Relaxed surfaces of Co6Zn2CN (P4/mmm)

Miller indices refer to the conventional cell with roughly a = 3.7 Å, c = 7.5 Å. A slab's termination, or an adsorbate's site, needn't be the most stable one. Unless it was free, the lattice is the bulk crystal's, which may come from another functional.

A (001) slab (2 C, 12 Co, 2 N and 4 Zn atoms, net moment 14 μB), relaxed in r2SCAN with the first 10 atoms held:
20
Lattice="3.7168 0 0 0 3.7168 0 0 0 27.0745" pbc="T T F"
Co 0 0 5.803
Zn 1.858 1.858 5.797
C 0 0 7.62
Co 1.858 0 7.617
Co 0 1.858 7.617
Co 0 0 9.492
Zn 1.858 1.858 9.468
N 0 0 11.355
Co 1.858 0 11.355
Co 0 1.858 11.355
Co 0 0 13.22
Zn 1.858 1.858 13.242
C 0 0 15.088
Co 1.858 0 15.088
Co 0 1.858 15.088
Zn 1.858 1.858 16.886
Co 0 0 16.967
Co 1.858 0 18.722
Co 0 1.858 18.722
N 0 0 18.938

A (001) slab with O added as an adsorbate (8 C, 48 Co, 8 N, 1 O and 16 Zn atoms, net moment 57 μB), relaxed in r2SCAN with the first 40 atoms held:
81
Lattice="7.4337 0 0 0 7.4337 0 0 0 27.0745" pbc="T T F"
N 0 0 5.639
N 3.717 0 5.639
N 0 3.717 5.639
N 3.717 3.717 5.639
Co 1.858 0 5.856
Co 5.575 0 5.856
Co 0 1.858 5.856
Co 3.717 1.858 5.856
Co 1.858 3.717 5.856
Co 5.575 3.717 5.856
Co 0 5.575 5.856
Co 3.717 5.575 5.856
Co 0 0 7.61
Co 3.717 0 7.61
Co 0 3.717 7.61
Co 3.717 3.717 7.61
Zn 1.858 1.858 7.69
Zn 5.575 1.858 7.69
Zn 1.858 5.575 7.69
Zn 5.575 5.575 7.69
C 0 0 9.49
Co 1.858 0 9.49
C 3.717 0 9.49
Co 5.575 0 9.49
Co 0 1.858 9.49
Co 3.717 1.858 9.49
C 0 3.717 9.49
Co 1.858 3.717 9.49
C 3.717 3.717 9.49
Co 5.575 3.717 9.49
Co 0 5.575 9.49
Co 3.717 5.575 9.49
Zn 1.858 1.858 11.332
Zn 5.575 1.858 11.332
Zn 1.858 5.575 11.332
Zn 5.575 5.575 11.332
Co 0 0 11.355
Co 3.717 0 11.355
Co 0 3.717 11.355
Co 3.717 3.717 11.355
N 0 0.006 13.224
Co 1.858 0.001 13.214
Co 3.715 1.858 13.223
Co 7.433 1.858 13.247
N 0 3.711 13.224
Co 1.858 3.716 13.214
N 3.718 3.722 13.215
Co 5.576 3.72 13.208
Co 3.714 5.575 13.241
Co 7.432 5.575 13.219
N 3.718 7.429 13.215
Co 5.576 7.43 13.208
Co 3.713 0.019 15.087
Zn 1.873 1.858 15.104
Zn 5.557 1.858 15.092
Co 3.713 3.697 15.087
Co 7.426 3.775 15.1
Zn 1.841 5.575 15.104
Zn 5.575 5.575 15.109
Co 7.426 7.375 15.1
Co 7.426 1.858 16.811
Co 3.664 5.575 16.872
Co 1.866 0.02 17.003
C 3.716 0.016 16.955
Co 3.739 1.858 17.018
C 0.004 3.731 16.991
Co 1.866 3.697 17.003
C 3.716 3.701 16.955
Co 5.588 3.727 16.967
C 0.004 7.419 16.991
Co 5.588 7.424 16.967
Co 0.045 5.575 17.128
Zn 5.458 1.858 18.748
Zn 2.203 1.858 18.846
Co 3.897 4.001 18.802
Zn 1.868 5.575 18.796
Co 3.897 7.15 18.802
Co 0.096 0.278 18.859
Co 0.096 3.439 18.859
Zn 5.797 5.575 18.879
O 0.484 1.858 19.829

A (001) slab with O added as an adsorbate (8 C, 48 Co, 8 N, 1 O and 16 Zn atoms, net moment 56.7 μB), relaxed in r2SCAN with the first 40 atoms held:
81
Lattice="7.4337 0 0 0 7.4337 0 0 0 27.0745" pbc="T T F"
N 0 0 5.639
N 3.717 0 5.639
N 0 3.717 5.639
N 3.717 3.717 5.639
Co 1.858 0 5.856
Co 5.575 0 5.856
Co 0 1.858 5.856
Co 3.717 1.858 5.856
Co 1.858 3.717 5.856
Co 5.575 3.717 5.856
Co 0 5.575 5.856
Co 3.717 5.575 5.856
Co 0 0 7.61
Co 3.717 0 7.61
Co 0 3.717 7.61
Co 3.717 3.717 7.61
Zn 1.858 1.858 7.69
Zn 5.575 1.858 7.69
Zn 1.858 5.575 7.69
Zn 5.575 5.575 7.69
C 0 0 9.49
Co 1.858 0 9.49
C 3.717 0 9.49
Co 5.575 0 9.49
Co 0 1.858 9.49
Co 3.717 1.858 9.49
C 0 3.717 9.49
Co 1.858 3.717 9.49
C 3.717 3.717 9.49
Co 5.575 3.717 9.49
Co 0 5.575 9.49
Co 3.717 5.575 9.49
Zn 1.858 1.858 11.332
Zn 5.575 1.858 11.332
Zn 1.858 5.575 11.332
Zn 5.575 5.575 11.332
Co 0 0 11.355
Co 3.717 0 11.355
Co 0 3.717 11.355
Co 3.717 3.717 11.355
N 0 0.005 13.222
Co 1.858 -0.001 13.211
Co 5.576 -0.001 13.211
Co 0 1.858 13.242
Co 3.717 1.858 13.221
N 0 3.712 13.222
Co 1.858 3.718 13.211
N 3.717 3.721 13.216
Co 5.576 3.718 13.211
Co 0 5.575 13.215
Co 3.717 5.575 13.249
N 3.717 7.429 13.216
Co 3.717 0.043 15.086
Zn 1.868 1.858 15.104
Zn 5.566 1.858 15.104
Co 3.717 3.674 15.086
Co 0 3.786 15.096
Zn 1.856 5.575 15.11
Zn 5.578 5.575 15.11
Co 0 7.365 15.096
Co 0 1.858 16.827
Co 3.717 5.575 16.86
Co 1.861 0.019 16.989
C 3.717 0.02 16.954
Co 5.573 0.019 16.989
C 0 3.726 16.98
Co 1.861 3.698 16.989
C 3.717 3.697 16.954
Co 5.573 3.698 16.989
C 0 7.424 16.98
Co 3.717 1.858 17.094
Co 0 5.575 17.101
Co 0 0.21 18.833
Zn 1.982 1.858 18.788
Zn 5.451 1.858 18.788
Co 0 3.507 18.833
Co 3.717 4.013 18.795
Zn 1.76 5.575 18.803
Zn 5.673 5.575 18.803
Co 3.717 7.137 18.795
O 0 1.858 19.728

A (001) slab (8 C, 48 Co, 8 N and 16 Zn atoms, net moment 56.7 μB), relaxed in r2SCAN with the first 40 atoms held:
80
Lattice="7.4337 0 0 0 7.4337 0 0 0 27.0745" pbc="T T F"
N 0 0 5.639
N 3.717 0 5.639
N 0 3.717 5.639
N 3.717 3.717 5.639
Co 1.858 0 5.856
Co 5.575 0 5.856
Co 0 1.858 5.856
Co 3.717 1.858 5.856
Co 1.858 3.717 5.856
Co 5.575 3.717 5.856
Co 0 5.575 5.856
Co 3.717 5.575 5.856
Co 0 0 7.61
Co 3.717 0 7.61
Co 0 3.717 7.61
Co 3.717 3.717 7.61
Zn 1.858 1.858 7.69
Zn 5.575 1.858 7.69
Zn 1.858 5.575 7.69
Zn 5.575 5.575 7.69
C 0 0 9.49
Co 1.858 0 9.49
C 3.717 0 9.49
Co 5.575 0 9.49
Co 0 1.858 9.49
Co 3.717 1.858 9.49
C 0 3.717 9.49
Co 1.858 3.717 9.49
C 3.717 3.717 9.49
Co 5.575 3.717 9.49
Co 0 5.575 9.49
Co 3.717 5.575 9.49
Zn 1.858 1.858 11.332
Zn 5.575 1.858 11.332
Zn 1.858 5.575 11.332
Zn 5.575 5.575 11.332
Co 0 0 11.355
Co 3.717 0 11.355
Co 0 3.717 11.355
Co 3.717 3.717 11.355
N 0 0.004 13.218
Co 1.858 0.002 13.215
Co 0 1.858 13.235
Co 3.713 1.858 13.223
N 0 3.713 13.218
Co 1.858 3.715 13.215
N 3.717 3.721 13.218
Co 5.575 3.719 13.214
Co 3.716 5.575 13.235
Co 7.431 5.575 13.223
N 3.717 7.429 13.218
Co 5.575 7.431 13.214
Co 3.712 0.006 15.092
Zn 1.868 1.858 15.115
Zn 5.557 1.858 15.103
Co 3.712 3.711 15.092
Co 7.427 3.723 15.092
Zn 1.84 5.575 15.102
Zn 5.583 5.575 15.115
Co 7.427 7.428 15.092
Co 7.4 1.858 16.9
Co 3.68 5.575 16.901
Co 1.859 0.007 16.976
C 3.708 0.021 16.968
Co 3.757 1.858 17.02
Co 1.859 3.71 16.976
C 3.708 3.696 16.968
Co 5.576 3.727 16.976
C 7.425 3.737 16.969
Co 0.039 5.575 17.017
Co 5.576 7.424 16.976
C 7.425 7.413 16.969
Co 0.13 0.226 18.821
Zn 2.026 1.858 18.786
Zn 5.565 1.858 18.794
Co 0.13 3.491 18.821
Co 3.85 3.944 18.822
Zn 1.848 5.575 18.794
Zn 5.746 5.575 18.79
Co 3.85 7.207 18.822
